Relaxed surfaces of B14O (R3m)

Miller indices refer to the conventional cell with roughly a = 5.6 Å, c = 12.2 Å. A slab's termination, or an adsorbate's site, needn't be the most stable one. Unless it was free, the lattice is the bulk crystal's, which may come from another functional.

A (02-21) slab (70 B and 5 O atoms), relaxed in r2SCAN with the first 30 atoms held:
75
Lattice="5.7377 0 0 -2.8688 8.2935 0 0 0 25.3522" pbc="T T F"
B 2.869 2.091 10.475
B 1.43 3.173 10.471
B 4.308 3.173 10.471
B 1.942 4.942 10.53
B 3.796 4.942 10.53
B 0 7.322 10.463
O 2.869 8.222 10.652
B 0 1.258 10.923
B 0 2.745 11.226
B 2.869 3.639 11.293
B 2.869 0.62 11.391
B -0.91 6.057 11.365
B 0.91 6.057 11.365
B -1.337 7.752 11.459
B 1.337 7.752 11.459
B 0 2.679 12.897
B 0 5.742 12.91
B -1.439 6.824 12.905
B 1.439 6.824 12.905
B 1.942 0.299 12.964
B 3.796 0.299 12.964
O 2.869 3.58 13.087
B 2.869 4.909 13.357
B 2.869 6.395 13.66
B 0 7.289 13.728
B 0.91 1.414 13.799
B 4.827 1.414 13.799
B 0 4.271 13.825
B 1.337 3.109 13.893
B 4.401 3.109 13.893
B -1.068 6.622 7.498
B 0.248 5.833 7.741
B 3.104 6.66 7.941
B 1.507 6.912 7.965
B -1.481 8.073 7.999
B 2.555 8.287 8.027
B 0.749 1.277 8.167
B 4.881 1.487 8.215
B 2.856 3.704 8.296
O 0.077 4.522 8.421
B -0.058 7.241 8.749
B 1.906 2.4 8.925
B 3.758 2.444 8.901
B 1.363 4.126 9.046
B -1.341 4.158 9.036
B 2.897 5.278 9.002
O 0.317 7.345 15.174
B 4.234 2.161 15.348
B -0.054 1.13 15.354
B 1.407 2.163 15.398
B 0.89 3.933 15.381
B -0.993 3.966 15.422
B 2.882 6.355 15.375
B 1.387 6.821 16.027
B 2.842 1.64 16.197
B -0.086 2.686 16.208
B 1.848 5.099 16.174
B -0.473 7.928 16.19
B 2.694 7.969 16.236
B 3.708 5.13 16.34
B -1.706 6.921 16.545
B 3.073 0.527 17.55
B 1.068 5.945 17.565
B 1.509 7.715 17.562
O -0.211 2.748 17.711
B 2.553 4.887 17.825
B 2.524 1.955 18.045
B -1.783 5.979 18.028
B -2.4 7.721 17.974
B -0.301 5.356 18.345
B 1.473 0.692 18.425
B 0.963 2.235 18.493
B 2.116 3.435 18.531
B 0.328 3.846 18.493
B 2.367 6.459 18.454

A (02-21) slab (70 B and 5 O atoms), relaxed in r2SCAN with the first 26 atoms held:
75
Lattice="5.7377 0 0 -2.8688 8.2935 0 0 0 23.9138" pbc="T T F"
B -0.91 6.057 9.926
B 0.91 6.057 9.926
B 2.869 0.62 9.952
B -1.337 7.752 10.02
B 1.337 7.752 10.02
B 1.942 0.299 11.526
B 3.796 0.299 11.526
B 0 2.679 11.459
B 0 5.742 11.471
B -1.439 6.824 11.467
B 1.439 6.824 11.467
O 2.869 3.58 11.648
B 2.869 4.909 11.919
B 2.869 6.395 12.222
B 0 7.289 12.289
B 0.91 1.414 12.361
B 4.827 1.414 12.361
B 0 4.271 12.387
B 1.337 3.109 12.455
B 4.401 3.109 12.455
B 0 1.099 13.906
B 1.439 2.181 13.902
B 4.298 2.181 13.902
B 2.869 6.33 13.893
B -0.927 3.95 13.96
B 0.927 3.95 13.96
B 0 0.123 6.253
B 2.869 3.755 6.668
B -1.444 7.919 6.717
B 1.444 7.919 6.717
B 0.877 1.381 6.782
B 4.861 1.381 6.782
B 2.869 6.868 6.791
O 0 4.566 7.012
B 0 5.875 7.038
B 0 7.413 7.22
B 1.964 2.477 7.467
B 3.774 2.477 7.467
B 2.869 5.311 7.532
B 1.481 4.154 7.616
B 4.257 4.154 7.616
B 2.869 2.107 9.025
B 1.433 3.205 9.048
B 4.305 3.205 9.048
B 0 7.312 8.99
B 1.95 4.956 9.123
B 3.787 4.956 9.123
B 0 1.207 9.525
O 2.869 8.181 9.494
B 0 2.725 9.758
B 2.869 3.649 9.862
O 0 7.249 14.108
B 2.869 0.281 14.39
B 2.869 1.777 14.695
B 0 2.659 14.773
B 1.925 5.069 14.801
B 3.812 5.069 14.801
B 2.869 7.917 14.811
B -1.512 6.767 14.907
B 1.512 6.767 14.907
O 0 2.522 16.218
B 2.869 4.804 16.322
B 2.869 1.811 16.447
B -1.39 5.815 16.383
B 1.39 5.815 16.383
B -1.912 7.621 16.417
B 1.912 7.621 16.417
B 2.869 3.316 16.973
B 0 5.059 16.981
B 2.869 6.332 17.011
B 1.899 0.579 17.084
B 3.839 0.579 17.084
B 1.396 2.229 17.247
B 4.341 2.229 17.247
B 0 3.376 17.485

A (10-14) slab (112 B and 8 O atoms), relaxed in r2SCAN with the first 52 atoms held:
120
Lattice="7.772 0 0 0 11.4754 0 0 0 23.5711" pbc="T T F"
B 1.254 2.869 9.848
B 1.254 8.607 9.848
B 2.337 1.532 9.911
B 2.337 4.206 9.911
B 2.337 7.27 9.911
B 2.337 9.943 9.911
B 6.549 0 10.124
B 6.549 5.738 10.124
B 4.039 1.942 10.186
B 4.039 3.796 10.186
B 4.039 7.679 10.186
B 4.039 9.534 10.186
B 7.478 2.869 10.481
B 7.478 8.607 10.481
O 1.74 0 10.629
O 1.74 5.738 10.629
B 5.205 0.91 10.948
B 5.205 4.827 10.948
B 5.205 6.648 10.948
B 5.205 10.565 10.948
B 2.67 2.869 11.026
B 2.67 8.607 11.026
B 6.915 1.439 11.142
B 6.915 4.298 11.142
B 6.915 7.177 11.142
B 6.915 10.036 11.142
B 0.075 0 11.298
B 0.075 5.738 11.298
B 2.449 0 11.786
B 2.449 5.738 11.786
B 4.79 0 12.445
B 4.79 5.738 12.445
B 5.873 1.337 12.509
B 5.873 4.401 12.509
B 5.873 7.074 12.509
B 5.873 10.139 12.509
B 2.313 2.869 12.722
B 2.313 8.607 12.722
B 7.575 0.927 12.784
B 7.575 4.81 12.784
B 7.575 6.665 12.784
B 7.575 10.548 12.784
B 3.242 0 13.079
B 3.242 5.738 13.079
O 5.276 2.869 13.227
O 5.276 8.607 13.227
B 0.969 1.959 13.546
B 0.969 3.779 13.546
B 0.969 7.696 13.546
B 0.969 9.517 13.546
B 6.206 0 13.624
B 6.206 5.738 13.624
B 7.157 5.486 6.661
B 7.148 11.27 6.652
B 3.33 1.315 6.853
B 5.669 0.038 7.244
B 5.667 5.731 7.217
B 4.002 0.042 7.589
B 3.017 2.766 7.564
B 6.539 4.195 7.578
B 6.514 9.985 7.559
B 0.365 4.543 7.706
B 0.417 6.349 7.739
B 0.359 10.319 7.701
B 0.446 0.613 7.77
B 2.952 8.56 7.815
B 4.178 5.741 7.897
O 5.804 2.993 8.112
O 5.807 8.769 8.097
B 1.7 3.713 8.299
B 1.612 7.552 8.329
B 1.657 9.475 8.307
B 1.62 1.851 8.361
B 3.405 4.302 8.475
B 6.869 5.616 8.535
B 3.444 7.121 8.532
B 3.386 10.105 8.466
B 3.443 1.389 8.622
B 6.913 11.333 8.556
B 4.382 2.891 8.707
B 4.415 8.665 8.693
B 6.833 3.249 9.063
B 6.846 9.057 9.059
B 2.74 1.462 13.685
B 3.879 2.897 13.735
B 2.713 4.306 13.695
B 2.713 7.168 13.695
B 3.88 8.578 13.736
B 2.739 10.014 13.685
B 1.725 1.396 15.08
B 0.706 2.882 15.074
B 1.654 4.386 15.094
B 1.653 7.087 15.093
B 0.705 8.593 15.073
B 1.724 10.082 15.077
B 5.862 5.737 15.213
B 5.666 0 15.328
B 3.438 1.989 15.275
B 3.389 3.903 15.332
B 3.39 7.57 15.329
B 3.439 9.488 15.274
O 1.112 0 15.595
O 1.012 5.738 15.705
B 7.471 0 15.858
B 4.871 1.468 15.933
B 2.168 2.91 15.903
B 7.139 8.532 15.949
B 2.17 8.565 15.895
B 4.871 10.007 15.933
B 7.14 2.943 15.95
B 6.53 1.389 16.146
B 4.61 4.858 16.061
B 4.61 6.616 16.059
B 6.531 10.086 16.146
B 7.345 5.737 16.154
B 6.272 4.37 16.338
B 6.272 7.105 16.338
B 5.715 2.718 16.529
B 5.714 8.756 16.528
B 5.712 5.737 17.128

A (21-31) slab (84 B and 6 O atoms), relaxed in r2SCAN with the first 34 atoms held:
90
Lattice="5.2425 0 0 1.0654 11.9046 0 0 0 24.0001" pbc="T T F"
B 0.371 2.992 9.955
B 3.885 3.116 9.985
B 1.362 4.393 10.302
B 1.788 10.449 10.429
B 1.367 1.587 10.544
B 5.537 11.299 10.534
B 5.573 9.501 10.633
O 5.719 5.908 10.679
B 1.528 6.74 10.885
B 2.704 7.67 11.116
B 0.768 0.119 11.242
B 2.825 2.329 11.167
B 2.871 4.101 11.185
B 1.331 3.13 11.472
B 1.869 9.077 11.465
B 4.576 10.468 11.811
B 2.848 10.592 11.842
B 5.567 11.869 12.159
B 4.927 6.02 12.285
B 3.434 6.87 12.39
B 5.573 9.063 12.4
O 3.616 1.479 12.535
B 3.47 5.072 12.489
B 4.668 2.311 12.741
B 0.601 3.241 12.972
B 1.788 9.805 13.024
B 1.833 11.576 13.041
B 4.973 7.594 13.098
B 5.009 4.648 13.322
B 5.537 10.605 13.328
B 2.474 6.039 13.667
B 0.746 6.163 13.698
B 3.464 7.439 14.015
B 2.825 1.591 14.141
B 4.071 1.79 6.72
B 4.851 7.691 6.835
B 4.829 3.272 6.876
O 3.334 2.973 7.065
B 3.528 6.804 7.078
B 3.448 8.387 7.084
B 0.345 1.755 7.245
B 4.644 0.39 7.329
B 5.596 4.596 7.503
B 1.098 0.493 7.741
B 5.03 6.16 7.654
B 4.836 9.22 7.758
B 4.805 10.98 7.82
B 2.407 7.535 8.175
B 0.722 7.672 8.183
B 3.152 11.298 8.334
B 2.825 3.026 8.493
B 1.326 3.88 8.681
B 3.453 6.033 8.671
B 3.312 8.973 8.711
B 1.401 2.059 8.798
O 2.61 10.208 9.108
B 3.693 0.125 9.215
B 4.932 6.793 9.314
B 2.868 4.559 9.379
B 4.915 8.537 9.415
B 2.93 1.604 9.575
B 3.438 7.542 9.655
O 2.665 8.894 14.129
B 1.323 2.41 14.179
B 3.487 4.641 14.236
B 1.342 0.672 14.34
B 2.816 3.191 14.822
B 5.036 5.299 14.945
B 4.989 7.08 14.888
B 4.69 10.672 14.893
B 3.267 9.71 15.127
B 3.458 6.147 15.199
B 2.911 0.287 15.266
B 0.296 1.668 15.468
B 3.858 1.855 15.541
B 1.171 3.164 15.68
B 5.917 10.452 15.94
O 0.664 4.512 16.001
B 5.827 7.948 16.085
B 1.379 0.382 16.164
B 4.663 9.356 16.225
B 2.192 10.597 16.437
B 2.618 3.01 16.632
B 2.507 6.291 16.611
B 2.755 1.278 16.706
B 1.989 4.739 16.703
B 1.31 1.914 16.85
B 3.078 9.247 16.828
B 2.054 7.8 16.898
B 1.246 9.193 16.915

A (21-31) slab (84 B and 6 O atoms), relaxed in r2SCAN with the first 34 atoms held:
90
Lattice="5.2425 0 0 1.0654 11.9046 0 0 0 24.0001" pbc="T T F"
B 0.371 2.992 9.955
B 3.885 3.116 9.985
B 1.362 4.393 10.302
B 1.788 10.449 10.429
B 1.367 1.587 10.544
B 5.537 11.299 10.534
B 5.573 9.501 10.633
O 5.719 5.908 10.679
B 1.528 6.74 10.885
B 2.704 7.67 11.116
B 0.768 0.119 11.242
B 2.825 2.329 11.167
B 2.871 4.101 11.185
B 1.331 3.13 11.472
B 1.869 9.077 11.465
B 4.576 10.468 11.811
B 2.848 10.592 11.842
B 5.567 11.869 12.159
B 4.927 6.02 12.285
B 3.434 6.87 12.39
B 5.573 9.063 12.4
O 3.616 1.479 12.535
B 3.47 5.072 12.489
B 4.668 2.311 12.741
B 0.601 3.241 12.972
B 1.788 9.805 13.024
B 1.833 11.576 13.041
B 4.973 7.594 13.098
B 5.009 4.648 13.322
B 5.537 10.605 13.328
B 2.474 6.039 13.667
B 0.746 6.163 13.698
B 3.464 7.439 14.015
B 2.825 1.591 14.141
B 4.075 1.793 6.715
B 4.848 7.69 6.834
B 4.829 3.274 6.868
O 3.331 2.973 7.065
B 3.525 6.803 7.077
B 3.445 8.386 7.083
B 4.642 0.393 7.333
B 0.341 1.757 7.261
B 5.595 4.595 7.501
B 5.028 6.159 7.654
B 1.093 0.492 7.752
B 4.833 9.22 7.756
B 4.802 10.979 7.817
B 2.405 7.534 8.174
B 0.72 7.671 8.182
B 3.154 11.298 8.339
B 2.825 3.026 8.491
B 1.327 3.882 8.68
B 3.452 6.032 8.671
B 3.31 8.973 8.71
B 1.401 2.061 8.799
O 2.609 10.207 9.109
B 3.694 0.126 9.214
B 4.929 6.795 9.311
B 2.868 4.559 9.38
B 4.913 8.538 9.414
B 2.93 1.605 9.574
B 3.436 7.542 9.654
O 2.59 8.898 14.101
B 1.318 2.397 14.184
B 3.491 4.643 14.236
B 1.357 0.65 14.348
B 2.831 3.186 14.825
B 4.987 7.123 14.909
B 4.719 10.633 14.898
B 5.045 5.305 14.953
B 3.134 9.728 15.111
B 3.477 6.144 15.205
B 2.931 0.265 15.255
B 0.298 1.634 15.484
B 3.859 1.84 15.537
B 1.176 3.136 15.687
B 4.496 9.236 15.943
B 5.926 10.008 15.928
O 0.66 4.486 16.011
B 5.835 8.116 16.14
B 1.39 0.315 16.173
B 2.154 10.563 16.435
B 2.636 2.958 16.618
B 2.545 6.214 16.608
B 2.763 1.232 16.7
B 1.991 4.681 16.693
B 3.116 9.177 16.809
B 1.321 1.878 16.85
B 2.038 7.685 16.957
B 1.511 9.146 17.112
